Relaxed structures: Fm-3m Au(100) on P21/c SrBiO3(010)

6 cells of Au(100) on 1 of SrBiO3(010), with [011] along [100]; the film is strained by +2.1% and −2.8% in the plane and +0.4% along its normal. The learned potential PET-MAD placed the film on the substrate, for up to three pairs of terminations. DFT then relaxed up to 6 Å on each side of the interface, with the rest of the substrate held and the rest of the film rigid, and the same atoms of each slab alone.

The interface (Au36Bi16O48Sr16), relaxed in r2SCAN+rVV10:
116
Lattice="5.9366 0 0 0 8.4787 0 0 0 50.4" pbc="T T F"
O 2.017 0.178 7.55
O 2.196 4.132 7.476
O 5.594 2.022 8.135
Sr 3.011 6.359 8.147
Bi 0.302 4.194 8.223
Bi 0.252 0.072 8.531
Sr 3.162 2.161 8.522
O 0.532 6.455 8.59
O 4.297 8.163 9.378
O 4.075 4.813 9.767
O 1.095 3.921 10.241
O 0.988 0.391 10.412
O 3.486 2.247 11.114
Sr 5.824 6.309 11.09
Bi 2.954 0.021 11.437
Bi 2.941 4.277 11.392
Sr 0.01 2.209 11.734
O 2.315 6.28 11.698
O 4.687 4.677 12.579
O 4.83 7.989 12.713
O 1.862 3.75 13.164
O 1.718 0.437 13.299
O 5.32 2.019 14.214
Sr 3.046 6.366 14.159
Bi 0 0 14.469
Bi 0 4.239 14.469
O 0.617 6.46 14.724
Sr 2.891 2.113 14.779
O 4.218 8.042 15.639
O 4.075 4.729 15.774
O 1.107 0.489 16.225
O 1.25 3.802 16.359
Sr 5.859 6.352 17.219
O 3.585 2.22 17.274
Bi 2.968 0 17.529
Bi 2.968 4.239 17.529
Sr 0.078 2.127 17.839
O 2.352 6.259 17.784
O 4.687 4.677 18.7
O 4.83 7.989 18.834
O 1.862 3.75 19.285
O 1.718 0.437 19.419
O 5.32 2.019 20.334
Sr 3.046 6.366 20.279
Bi 0 0 20.59
Bi 0 4.239 20.59
O 0.617 6.46 20.845
Sr 2.891 2.113 20.9
O 4.218 8.042 21.76
O 4.075 4.729 21.894
O 1.107 0.489 22.345
O 1.25 3.802 22.479
Sr 5.859 6.352 23.34
O 3.585 2.22 23.395
Bi 2.968 0 23.65
Bi 2.968 4.239 23.65
O 2.352 6.259 23.905
Sr 0.078 2.127 23.96
O 4.687 4.677 24.82
O 4.83 7.989 24.954
O 1.862 3.75 25.406
O 1.718 0.437 25.54
Sr 3.083 6.328 26.421
O 5.369 2.002 26.505
Bi 0.043 4.241 26.732
Bi 0.029 8.468 26.708
O 0.631 6.45 26.934
Sr 2.906 2.101 26.978
O 4.186 8.007 27.942
O 4.189 4.825 28.153
O 1.259 0.441 28.377
O 1.383 3.86 28.471
O 3.74 2.146 29.297
Sr 0.098 6.361 29.42
Bi 3.172 0.068 29.813
Sr 0.14 2.148 29.779
Bi 3.118 4.216 29.872
O 2.501 6.366 30.22
O 5.181 8.345 30.605
O 5.166 4.526 30.875
Au 2.191 3.422 32.546
Au 2.144 6.297 32.469
Au 5.215 0.53 32.638
Au 2.208 0.637 32.567
Au 5.193 3.315 32.677
Au 5.126 6.183 32.653
Au 0.735 1.976 34.638
Au 3.716 1.97 34.634
Au 0.778 4.827 34.629
Au 3.65 4.811 34.646
Au 0.76 7.604 34.626
Au 3.673 7.612 34.625
Au 2.224 0.571 36.678
Au 5.196 0.557 36.699
Au 2.22 3.383 36.693
Au 5.193 3.402 36.687
Au 2.22 6.225 36.728
Au 5.186 6.217 36.683
Au 0.739 1.98 38.744
Au 3.707 1.98 38.744
Au 0.739 4.806 38.744
Au 3.707 4.806 38.744
Au 0.739 7.633 38.744
Au 3.707 7.633 38.744
Au 2.22 0.56 40.821
Au 5.188 0.56 40.821
Au 2.22 3.386 40.821
Au 5.188 3.386 40.821
Au 2.22 6.213 40.821
Au 5.188 6.213 40.821
Au 0.736 1.975 42.873
Au 3.705 1.975 42.873
Au 0.736 4.801 42.873
Au 3.705 4.801 42.873
Au 0.736 7.627 42.873
Au 3.705 7.627 42.873

The strained slab of Fm-3m Au(100) alone (Au36), relaxed in r2SCAN+rVV10:
36
Lattice="5.9366 0 0 0 8.4787 0 0 0 24" pbc="T T F"
Au 2.225 0.6 6.905
Au 5.193 0.599 6.905
Au 2.224 3.427 6.905
Au 5.195 3.426 6.905
Au 2.223 6.253 6.905
Au 5.193 6.252 6.905
Au 0.74 2.012 8.928
Au 3.708 2.013 8.926
Au 0.74 4.839 8.929
Au 3.708 4.838 8.926
Au 0.74 7.665 8.927
Au 3.708 7.665 8.927
Au 2.224 0.599 10.98
Au 5.192 0.598 10.98
Au 2.224 3.425 10.98
Au 5.191 3.425 10.98
Au 2.224 6.252 10.98
Au 5.191 6.251 10.979
Au 0.738 2.011 13.034
Au 3.707 2.011 13.034
Au 0.738 4.837 13.034
Au 3.707 4.837 13.034
Au 0.738 7.663 13.034
Au 3.707 7.663 13.034
Au 2.219 0.591 15.111
Au 5.188 0.591 15.111
Au 2.219 3.417 15.111
Au 5.188 3.417 15.111
Au 2.219 6.243 15.111
Au 5.188 6.243 15.111
Au 0.736 2.005 17.164
Au 3.704 2.005 17.164
Au 0.736 4.832 17.164
Au 3.704 4.832 17.164
Au 0.736 7.658 17.164
Au 3.704 7.658 17.164

The interface (Au36Bi16O48Sr16), relaxed in r2SCAN+rVV10:
116
Lattice="5.9366 0 0 0 8.4787 0 0 0 50.4" pbc="T T F"
O 4.599 4.269 7.244
O 1.898 3.98 7.532
Sr 3.134 6.045 8.031
Bi 0.159 0.109 8.478
Bi 0.197 4.249 8.524
Sr 3.337 2.408 8.579
O 0.584 6.333 8.722
O 4.066 8.331 8.781
O 5.718 2.246 9.052
O 4.115 4.814 9.889
O 0.832 0.131 10.483
O 1.094 4.112 10.51
O 3.363 2.263 11.184
Sr 5.891 6.328 11.243
Bi 2.847 0.009 11.509
Bi 2.949 4.298 11.54
Sr 5.91 2.176 11.686
O 2.368 6.308 11.867
O 4.687 4.677 12.678
O 4.83 7.989 12.812
O 1.862 3.75 13.264
O 1.718 0.437 13.398
O 5.32 2.019 14.313
Sr 3.046 6.366 14.258
Bi 0 0 14.568
Bi 0 4.239 14.568
O 0.617 6.46 14.823
Sr 2.891 2.113 14.878
O 4.218 8.042 15.739
O 4.075 4.729 15.873
O 1.107 0.489 16.324
O 1.25 3.802 16.458
Sr 5.859 6.352 17.318
O 3.585 2.22 17.373
Bi 2.968 0 17.628
Bi 2.968 4.239 17.628
Sr 0.078 2.127 17.939
O 2.352 6.259 17.884
O 4.687 4.677 18.799
O 4.83 7.989 18.933
O 1.862 3.75 19.384
O 1.718 0.437 19.518
O 5.32 2.019 20.433
Sr 3.046 6.366 20.379
Bi 0 0 20.689
Bi 0 4.239 20.689
O 0.617 6.46 20.944
Sr 2.891 2.113 20.999
O 4.218 8.042 21.859
O 4.075 4.729 21.993
O 1.107 0.489 22.444
O 1.25 3.802 22.579
Sr 5.859 6.352 23.439
O 3.585 2.22 23.494
Bi 2.968 0 23.749
Bi 2.968 4.239 23.749
O 2.352 6.259 24.004
Sr 0.078 2.127 24.059
O 4.687 4.677 24.919
O 4.83 7.989 25.054
O 1.862 3.75 25.505
O 1.718 0.437 25.639
O 5.321 2.038 26.527
Sr 2.968 6.367 26.602
Bi 5.925 0.015 26.757
Bi 5.87 4.238 26.824
Sr 2.92 2.124 27.064
O 0.475 6.459 27.063
O 4.168 8.175 27.941
O 3.97 4.532 28.021
O 1.166 0.493 28.476
O 1.007 3.973 29.09
O 3.447 2.103 29.529
O 2.446 6.466 29.477
Sr 0.013 6.456 29.558
Bi 2.955 0.017 29.755
Bi 2.915 4.311 29.91
Sr 5.885 1.918 30.082
O 4.717 8.194 30.815
O 1.538 0.331 31.282
Au 4.58 4.491 32.73
Au 1.532 4.539 32.76
Au 4.539 7.296 32.837
Au 1.65 1.831 32.937
Au 1.537 7.245 32.866
Au 4.564 1.744 33.023
Au 3.085 5.961 34.843
Au 0.123 0.296 34.914
Au 3.063 0.281 34.924
Au 0.13 3.149 34.935
Au 3.06 3.169 34.936
Au 0.077 5.967 34.88
Au 4.556 4.562 36.94
Au 1.591 1.728 36.98
Au 4.559 1.729 36.967
Au 1.589 4.579 36.957
Au 1.585 7.373 36.963
Au 4.555 7.378 36.971
Au 0.104 0.319 39.013
Au 3.072 0.319 39.013
Au 0.104 3.145 39.013
Au 3.072 3.145 39.013
Au 0.104 5.971 39.013
Au 3.072 5.971 39.013
Au 1.585 1.725 41.089
Au 4.553 1.725 41.089
Au 1.585 4.551 41.089
Au 4.553 4.551 41.089
Au 1.585 7.378 41.089
Au 4.553 7.378 41.089
Au 0.102 0.314 43.142
Au 3.07 0.314 43.142
Au 0.102 3.14 43.142
Au 3.07 3.14 43.142
Au 0.102 5.966 43.142
Au 3.07 5.966 43.142
